Relaxed structures from a DFT study of B on Si's site next to interstitial H in SiO2 (P3221)

They can include metastable forms and reference structures, such as a clean host or a free molecule. Learned potentials proposed many of the starting structures, and made any amorphous part.

A periodic cell (BHO96Si47), relaxed in HSEsol:
145
Lattice="-12.3311 4.2716 0 -2.4662 -12.8149 0 7.3987 4.2716 10.8366" pbc="T T T"
Si -6.077 -10.6 0.046
Si -8.57 -6.329 0.006
Si -3.617 -6.305 0.013
Si -1.175 -2.019 0.022
Si -8.473 2.25 0.025
O -4.611 -10.355 0.648
O -12.039 -6.161 0.577
O -7.107 -6.101 0.619
O -9.573 -1.772 0.628
O -2.176 -6.049 0.667
O -4.649 -1.744 0.658
O -7.021 2.358 0.7
O -12.067 2.504 0.678
O -2.161 -11.151 1.053
O -12.037 -2.486 1.13
O -7.113 -2.487 1.145
O -9.583 1.854 1.112
O -9.575 -6.777 1.175
O -4.642 -6.77 1.162
O -2.194 -2.496 1.17
O -4.564 1.727 1.247
Si -3.566 -10.847 1.774
Si -11.045 -6.536 1.782
Si -6.096 -6.534 1.797
Si -1.139 -6.508 1.808
Si -8.564 -2.241 1.788
Si -3.64 -2.234 1.81
Si -11.018 2.053 1.803
Si -6.02 1.957 1.884
O -11.517 -7.879 2.519
O -6.6 -7.895 2.479
O -1.637 -7.862 2.505
O -9.073 -3.606 2.462
O -4.173 -3.602 2.455
O -1.62 0.624 2.491
O -11.492 0.678 2.489
O -6.532 0.605 2.575
O -3.438 -9.695 2.893
O -6.037 -5.377 2.914
O -1.039 -5.36 2.926
O -10.986 -5.345 2.863
O -8.497 -1.092 2.912
O -3.541 -1.105 2.95
O 1.395 -1.096 2.95
O -5.974 3.132 2.981
Si -7.517 -8.54 3.632
Si -2.579 -8.545 3.612
Si -10.034 -4.263 3.574
Si -5.091 -4.269 3.591
Si -0.111 -4.247 3.612
Si -7.571 -0.003 3.638
Si -2.588 0.001 3.617
Si -10.008 4.289 3.634
O -3.553 -7.455 4.288
O -8.451 -7.421 4.3
O -6.018 -3.153 4.282
O -10.959 -3.138 4.25
O -1.066 -3.144 4.283
O -8.504 1.149 4.255
O 1.377 1.138 4.286
O -3.51 1.151 4.253
O -9.127 -4.94 4.716
O -4.135 -4.935 4.698
O -1.666 -9.179 4.776
O 0.802 -4.909 4.762
O -6.733 -0.681 4.825
O -1.714 -0.668 4.793
O -9.104 3.634 4.791
O -4.107 3.643 4.77
Si -8.57 -6.272 5.419
Si -3.642 -6.291 5.402
Si 1.294 -6.295 5.406
Si -6.145 -2.039 5.433
Si -8.603 2.249 5.427
Si -3.621 2.256 5.414
Si 1.299 2.261 5.435
Si -1.228 -2.051 5.45
O -7.139 -5.971 6.082
O -2.196 -6.047 6.064
O -9.59 -1.805 6.067
O -4.71 -1.714 6.072
O -7.163 2.475 6.097
O -2.19 2.487 6.1
O 2.746 2.49 6.088
O 0.188 -1.81 6.166
O 0.267 -6.776 6.549
O -2.293 -2.574 6.545
O 2.686 -2.525 6.547
O -4.674 1.758 6.521
O -4.675 -6.702 6.56
O -7.135 -2.576 6.585
O 0.28 1.778 6.582
O -7.117 6.055 6.571
Si -1.179 -6.543 7.207
Si -6.095 -6.383 7.243
Si -8.578 -2.271 7.227
Si -3.722 -2.258 7.218
Si -6.095 2.035 7.215
Si -1.166 2.008 7.241
Si 3.769 2.009 7.232
Si 1.27 -2.271 7.259
O -1.695 -7.912 7.865
O 3.223 -7.888 7.919
O -4.352 -3.592 7.858
O -1.666 0.63 7.895
O 3.267 0.634 7.891
O -6.578 0.686 7.935
O 0.794 -3.632 7.971
O -4.119 5.082 7.963
O 3.868 -5.373 8.323
O -6.011 -5.201 8.331
O -5.955 3.218 8.292
O -1.076 -5.427 8.369
O -3.546 -1.14 8.359
O 1.397 -1.128 8.379
O -1.086 3.138 8.384
O 3.846 3.133 8.38
B -5.418 -4.009 8.622
Si -7.519 -0.014 9.034
Si -2.604 -0.026 9.024
Si 2.342 -0.011 9.038
Si -5.051 4.323 9.025
Si -0.144 4.267 9.028
Si 2.304 -8.557 9.054
Si -0.145 -4.323 9.072
O -6.012 -3.197 9.541
O 1.36 -7.447 9.729
O -1.151 -3.249 9.742
O 3.874 -3.185 9.732
O -3.529 1.098 9.697
O 1.415 1.113 9.712
O -6.028 5.377 9.737
O -1.056 5.399 9.707
H -3.096 -4.359 9.909
O -6.592 -0.719 10.14
O -1.669 -0.702 10.148
O -4.122 3.617 10.134
O 0.763 -4.968 10.23
O -3.867 -4.835 10.241
O 3.276 -0.672 10.168
O 0.802 3.619 10.156
O 5.708 3.616 10.189
Si -6.077 -2.126 10.73
Si -3.621 2.254 10.813
Si 1.311 2.259 10.835
